Relaxed structures: R-3m PdCoO2(01-12) on P63/mmc Er(0001)

5 cells of PdCoO2(01-12) on 8 of Er(0001), with [01-1-1] along [1-100]; the film is strained by +1.3% and +0.8% in the plane and −0.8% along its normal. The learned potential PET-MAD placed the film on the substrate, for up to three pairs of terminations. DFT then relaxed up to 6 Å on each side of the interface, with the rest of the substrate held and the rest of the film rigid, and the same atoms of each slab alone.

The interface (25 Co, 40 Er, 50 O and 25 Pd atoms), relaxed in r2SCAN+rVV10:
140
Lattice="0 6.1808 0 -14.2739 0 0 0 0 38.4" pbc="T T F"
Er -12.489 1.017 7.413
Er -8.921 1.017 7.413
Er -5.352 1.017 7.413
Er -1.784 1.017 7.413
Er -10.705 4.107 7.413
Er -7.136 4.107 7.413
Er -3.568 4.107 7.413
Er 0 4.107 7.413
Er -10.705 2.058 10.186
Er -7.136 2.058 10.186
Er -3.568 2.058 10.186
Er 0 2.058 10.186
Er -12.489 5.148 10.186
Er -8.921 5.148 10.186
Er -5.352 5.148 10.186
Er -1.784 5.148 10.186
Er -12.49 1.03 13.075
Er -8.921 1.03 13.075
Er -5.353 1.03 13.075
Er -1.784 1.03 13.075
Er -10.705 4.12 13.075
Er -7.137 4.12 13.075
Er -3.569 4.12 13.075
Er 0 4.12 13.075
Er -12.516 5.144 15.744
Er -5.321 5.144 15.743
Er -1.782 5.114 15.714
Er -3.567 2.006 15.865
Er 0 2.006 15.864
Er -10.709 2.071 15.926
Er -7.131 2.071 15.927
Er -8.918 5.225 15.861
Er -3.414 4.132 18.642
Er -0.14 4.133 18.641
Er -10.963 4.356 18.688
Er -6.867 4.357 18.687
Er -1.778 0.974 18.971
Er -12.705 1.03 19.069
Er -5.125 1.03 19.07
Er -8.917 1.289 19.185
O -13 4.881 20.039
O -4.827 4.881 20.04
O -1.777 4.906 19.955
O -10.313 4.615 20.603
O -7.515 4.614 20.604
Co -3.278 5.929 20.734
Co -0.276 5.929 20.734
Pd -13.141 2.937 20.922
Pd -4.686 2.937 20.923
Pd -1.776 2.946 20.854
Co -11.654 5.861 20.926
Co -6.173 5.86 20.926
Co -8.913 5.726 20.959
Pd -10.336 2.698 21.089
Pd -7.491 2.697 21.089
O -1.777 0.85 21.29
O -13.141 0.854 21.353
O -4.686 0.854 21.353
O -10.269 0.744 21.505
O -7.558 0.743 21.505
O -3.203 5.379 22.742
O -0.35 5.379 22.742
O -8.913 5.332 22.941
O -11.789 5.356 22.865
O -6.037 5.356 22.865
Co -1.776 0.338 23.238
Co -13.203 0.335 23.276
Co -10.338 0.305 23.342
Co -7.488 0.304 23.342
Co -4.624 0.335 23.276
Pd -3.192 3.463 23.306
Pd -0.361 3.463 23.306
Pd -11.796 3.44 23.371
Pd -8.914 3.416 23.399
Pd -6.031 3.439 23.371
O -11.773 1.481 23.803
O -8.913 1.463 23.822
O -6.053 1.481 23.803
O -3.197 1.5 23.778
O -0.356 1.5 23.778
O -13.204 6.054 25.108
O -4.623 6.054 25.108
O -1.776 6.054 25.087
O -10.348 6.051 25.157
O -7.479 6.051 25.157
Co -11.768 1.021 25.628
Co -8.913 1.021 25.628
Co -6.058 1.021 25.628
Co -3.204 1.021 25.628
Co -0.349 1.021 25.628
Pd -13.195 4.112 25.629
Pd -10.341 4.112 25.629
Pd -7.486 4.112 25.629
Pd -4.631 4.112 25.629
Pd -1.776 4.112 25.629
O -13.194 2.164 26.136
O -10.339 2.164 26.136
O -7.485 2.164 26.136
O -4.63 2.164 26.136
O -1.775 2.164 26.136
O -11.767 0.553 27.455
O -8.912 0.553 27.455
O -6.057 0.553 27.455
O -3.203 0.553 27.455
O -0.348 0.553 27.455
Pd -11.767 4.79 27.938
Pd -8.912 4.79 27.938
Pd -6.057 4.79 27.938
Pd -3.203 4.79 27.938
Pd -0.348 4.79 27.938
Co -13.195 1.697 27.97
Co -10.341 1.697 27.97
Co -7.486 1.697 27.97
Co -4.631 1.697 27.97
Co -1.776 1.697 27.97
O -11.767 2.843 28.448
O -8.912 2.843 28.448
O -6.058 2.843 28.448
O -3.203 2.843 28.448
O -0.348 2.843 28.448
O -13.193 1.266 29.838
O -10.338 1.266 29.838
O -7.483 1.266 29.838
O -4.628 1.266 29.838
O -1.774 1.266 29.838
Pd -13.193 5.443 30.22
Pd -10.339 5.443 30.22
Pd -7.484 5.443 30.22
Pd -4.629 5.443 30.22
Pd -1.774 5.443 30.22
Co -11.766 2.498 30.25
Co -8.912 2.498 30.25
Co -6.057 2.498 30.25
Co -3.202 2.498 30.25
Co -0.347 2.498 30.25
O -13.194 3.547 30.764
O -10.339 3.547 30.764
O -7.485 3.547 30.764
O -4.63 3.547 30.764
O -1.775 3.547 30.764

The strained slab of R-3m PdCoO2(01-12) alone (25 Co, 50 O and 25 Pd atoms), relaxed in r2SCAN+rVV10:
100
Lattice="0 6.1808 0 -14.2739 0 0 0 0 24" pbc="T T F"
O -13.191 4.683 6.875
O -10.336 4.683 6.875
O -7.481 4.683 6.875
O -4.626 4.683 6.875
O -1.772 4.682 6.875
Pd -13.191 2.788 7.414
Pd -10.336 2.788 7.414
Pd -7.481 2.788 7.414
Pd -4.627 2.788 7.414
Pd -1.772 2.788 7.414
Co -11.763 5.741 7.383
Co -8.909 5.741 7.383
Co -6.054 5.741 7.383
Co -3.199 5.741 7.383
Co -0.344 5.741 7.383
O -13.191 0.789 7.816
O -10.336 0.789 7.816
O -7.481 0.789 7.816
O -4.626 0.789 7.816
O -1.772 0.789 7.816
O -11.764 5.383 9.185
O -8.909 5.383 9.186
O -6.054 5.383 9.185
O -3.199 5.383 9.185
O -0.344 5.383 9.185
Co -13.191 0.353 9.66
Co -10.336 0.353 9.66
Co -7.481 0.353 9.66
Co -4.627 0.353 9.66
Co -1.772 0.353 9.66
Pd -11.764 3.442 9.689
Pd -8.909 3.442 9.689
Pd -6.054 3.442 9.689
Pd -3.199 3.442 9.689
Pd -0.344 3.442 9.689
O -11.764 1.501 10.173
O -8.909 1.501 10.173
O -6.054 1.501 10.173
O -3.199 1.501 10.173
O -0.344 1.501 10.173
O -13.191 6.065 11.498
O -10.336 6.065 11.498
O -7.482 6.065 11.498
O -4.627 6.065 11.498
O -1.772 6.065 11.498
Co -11.764 1.033 12
Co -8.909 1.033 12
Co -6.054 1.033 12
Co -3.199 1.033 12
Co -0.345 1.033 12
Pd -13.191 4.124 12.001
Pd -10.336 4.124 12.001
Pd -7.482 4.124 12.001
Pd -4.627 4.124 12.001
Pd -1.772 4.124 12.001
O -13.19 2.176 12.508
O -10.335 2.176 12.508
O -7.48 2.176 12.508
O -4.626 2.176 12.508
O -1.771 2.176 12.508
O -11.763 0.565 13.827
O -8.908 0.565 13.827
O -6.053 0.565 13.827
O -3.198 0.565 13.827
O -0.344 0.565 13.827
Co -13.191 1.709 14.342
Co -10.336 1.709 14.342
Co -7.481 1.709 14.342
Co -4.627 1.709 14.342
Co -1.772 1.709 14.342
Pd -11.763 4.802 14.31
Pd -8.908 4.802 14.31
Pd -6.053 4.802 14.31
Pd -3.198 4.802 14.31
Pd -0.344 4.802 14.31
O -11.763 2.855 14.821
O -8.908 2.855 14.821
O -6.053 2.855 14.821
O -3.199 2.855 14.821
O -0.344 2.855 14.821
O -13.189 1.278 16.21
O -10.334 1.278 16.21
O -7.479 1.278 16.21
O -4.624 1.278 16.21
O -1.77 1.278 16.21
Co -11.762 2.51 16.622
Co -8.907 2.51 16.622
Co -6.053 2.51 16.622
Co -3.198 2.51 16.622
Co -0.343 2.51 16.622
Pd -13.189 5.455 16.593
Pd -10.334 5.455 16.593
Pd -7.48 5.455 16.593
Pd -4.625 5.455 16.593
Pd -1.77 5.455 16.593
O -13.19 3.559 17.137
O -10.335 3.559 17.137
O -7.481 3.559 17.137
O -4.626 3.559 17.137
O -1.771 3.559 17.137
